Relaxed structures: R32 Ni3Se2(01-12) on I-42d CuAlS2(110)

3 cells of Ni3Se2(01-12) on 2 of CuAlS2(110), with [2-201] along [1-10]; the film is strained by +2.5% and +1.5% in the plane and −1.7% along its normal. The learned potential PET-MAD placed the film on the substrate, for up to three pairs of terminations. DFT then relaxed up to 6 Å on each side of the interface, with the rest of the substrate held and the rest of the film rigid, and the same atoms of each slab alone.

The interface (20 Al, 20 Cu, 36 Ni, 40 S and 24 Se atoms), relaxed in r2SCAN+rVV10:
140
Lattice="4.3384 6.0726 0 -8.5 6.0726 0 0 0 44.8" pbc="T T F"
S -7.418 5.329 7.163
S -0.998 5.329 7.163
S -3.199 2.352 7.536
S -5.279 8.424 7.536
Al -1.331 3.421 8.085
Cu -5.635 6.247 8.074
Cu 0.784 6.247 8.074
Al -3.411 9.493 8.085
Cu -1.886 5.835 9.184
Cu -3.966 11.908 9.184
S 0.036 2.184 9.345
S -2.045 8.257 9.345
Al 2.129 3.019 9.366
S -4.165 5.283 9.436
S 2.254 5.283 9.436
Al 0.048 9.092 9.366
Cu -1.04 3.022 11.191
Al -5.267 6.083 11.232
Al 1.153 6.083 11.232
S -5.289 8.342 11.231
S 1.13 8.342 11.231
Cu -3.121 9.095 11.191
S -7.402 5.323 11.26
S -0.983 5.323 11.26
Al 0 0 13.104
S 0.008 2.257 13.128
Cu -4.25 3.036 13.104
Cu 2.169 3.036 13.104
S -4.214 5.333 13.079
S 2.205 5.333 13.079
Al -2.081 6.073 13.104
S -2.073 8.33 13.128
S -1.033 5.293 14.945
S -3.114 11.366 14.945
S -3.173 2.297 14.994
Al -1.04 3.036 14.969
Cu -5.29 6.073 14.969
Cu 1.129 6.073 14.969
S -5.254 8.37 14.994
Al -3.121 9.109 14.969
Cu 0 0 16.835
S 0.036 2.297 16.81
Al -4.25 3.036 16.835
Al 2.169 3.036 16.835
Cu -2.081 6.073 16.835
S -2.045 8.37 16.81
S -4.242 5.293 16.86
S 2.177 5.293 16.86
Cu -1.04 3.036 18.701
S -7.423 5.333 18.725
S -1.004 5.333 18.725
Al -5.29 6.073 18.701
Al 1.129 6.073 18.701
S -5.283 8.33 18.676
S 1.136 8.33 18.676
Cu -3.121 9.109 18.701
S 0.086 2.251 20.545
Cu -4.304 3.106 20.505
S 2.235 5.287 20.517
Al -2.108 6.084 20.548
S -4.27 5.394 20.605
Al -8.48 6.069 20.579
S -2.099 8.351 20.583
Cu -6.241 9.053 20.665
S -3.033 2.276 22.222
S -1.013 5.274 22.35
Al -0.899 3.01 22.428
Cu 1.177 6.079 22.374
Cu -5.358 6.191 22.543
Al -3.108 9.118 22.473
S -3.184 11.399 22.498
S -5.264 8.473 22.666
Cu -2.513 6.098 23.852
Cu 3.683 6.148 23.98
Al 0.191 8.971 24.021
S -1.903 8.259 24.16
S 0.074 2.244 24.293
S -4.413 5.06 24.331
S 1.545 5.457 24.496
Al 2.136 3.206 24.592
Se -2.695 2.716 26.009
Se -4.571 10.998 26.166
Se -3.749 7.172 26.269
Ni 2.19 6.455 26.434
Ni -3.818 4.833 26.512
Ni -5.126 8.881 26.681
Ni -0.946 2.287 27.556
Ni -2.278 6.364 27.731
Ni -3.539 10.395 27.965
Ni -3.388 2.443 28.164
Ni 2.43 4.543 28.155
Ni -4.721 6.597 28.23
Se 0.256 3.842 28.771
Se -3.317 4.706 28.921
Se -6.811 5.99 28.906
Se 2.432 6.755 28.906
Se -1.131 7.869 28.887
Se -4.701 8.778 29.07
Ni 0.202 1.563 29.628
Ni -1.14 5.503 29.663
Ni -2.523 9.491 29.791
Ni 1.966 3.294 30.367
Ni -5.095 5.284 30.366
Ni 0.639 7.306 30.356
Ni -0.444 3.515 31.077
Ni -7.557 5.54 31.071
Ni -1.8 7.526 31.128
Se -2.596 2.799 31.768
Se 3.129 4.823 31.768
Se -3.984 6.848 31.768
Se 0.985 1.732 31.871
Se -0.403 5.781 31.871
Se -1.79 9.829 31.871
Ni -3.99 4.551 32.56
Ni 1.736 6.575 32.56
Ni -5.377 8.599 32.56
Ni -0.847 2.262 33.273
Ni -2.234 6.31 33.273
Ni -3.621 10.359 33.273
Ni -3.306 2.503 33.993
Ni 2.419 4.527 33.993
Ni -4.694 6.551 33.993
Se 0.237 3.846 34.624
Se -6.876 5.871 34.624
Se -1.15 7.895 34.624
Se -3.241 4.74 34.786
Se 2.484 6.765 34.786
Se -4.629 8.789 34.786
Ni 0.166 1.552 35.453
Ni -1.221 5.6 35.453
Ni -2.609 9.648 35.453
Ni 2.025 3.102 35.972
Ni -5.088 5.126 35.972
Ni 0.638 7.15 35.972
Ni -0.139 3.814 36.854
Ni -7.252 5.838 36.854
Ni -1.527 7.862 36.854
Se 0.959 1.922 37.643
Se -0.428 5.97 37.643
Se -1.816 10.019 37.643

The strained slab of R32 Ni3Se2(01-12) alone (36 Ni and 24 Se atoms), relaxed in r2SCAN+rVV10:
60
Lattice="4.3384 6.0726 0 -8.5 6.0726 0 0 0 25.6" pbc="T T F"
Se -2.435 2.665 7.019
Se 3.291 4.689 7.019
Se -3.822 6.713 7.019
Ni -3.621 4.517 7.781
Ni 2.104 6.541 7.781
Ni -5.008 8.565 7.781
Ni -0.866 2.313 8.644
Ni -2.253 6.361 8.644
Ni -3.64 10.409 8.644
Ni -3.282 2.433 9.187
Ni 2.443 4.457 9.187
Ni -4.67 6.481 9.187
Se 0.294 3.83 9.822
Se -6.819 5.854 9.822
Se -1.094 7.878 9.822
Se -3.252 4.697 10.021
Se 2.473 6.721 10.021
Se -4.639 8.745 10.021
Ni 0.262 1.496 10.645
Ni -1.125 5.544 10.645
Ni -2.513 9.593 10.645
Ni 2.035 3.245 11.358
Ni -5.077 5.269 11.358
Ni 0.648 7.293 11.358
Ni -0.416 3.509 12.062
Ni -7.528 5.533 12.062
Ni -1.803 7.557 12.062
Se -2.583 2.788 12.747
Se 3.143 4.812 12.747
Se -3.97 6.836 12.747
Se 0.998 1.721 12.85
Se -0.389 5.769 12.85
Se -1.777 9.818 12.85
Ni -3.976 4.54 13.539
Ni 1.749 6.564 13.539
Ni -5.364 8.588 13.539
Ni -0.833 2.25 14.252
Ni -2.221 6.299 14.252
Ni -3.608 10.347 14.252
Ni -3.293 2.491 14.972
Ni 2.433 4.516 14.972
Ni -4.68 6.54 14.972
Se 0.25 3.835 15.603
Se -6.863 5.859 15.603
Se -1.137 7.883 15.603
Se -3.228 4.729 15.764
Se 2.498 6.753 15.764
Se -4.615 8.777 15.764
Ni 0.179 1.54 16.432
Ni -1.208 5.588 16.432
Ni -2.595 9.637 16.432
Ni 2.038 3.09 16.951
Ni -5.074 5.115 16.951
Ni 0.651 7.139 16.951
Ni -0.126 3.802 17.832
Ni -7.239 5.826 17.832
Ni -1.513 7.851 17.832
Se 0.972 1.911 18.621
Se -0.415 5.959 18.621
Se -1.802 10.007 18.621
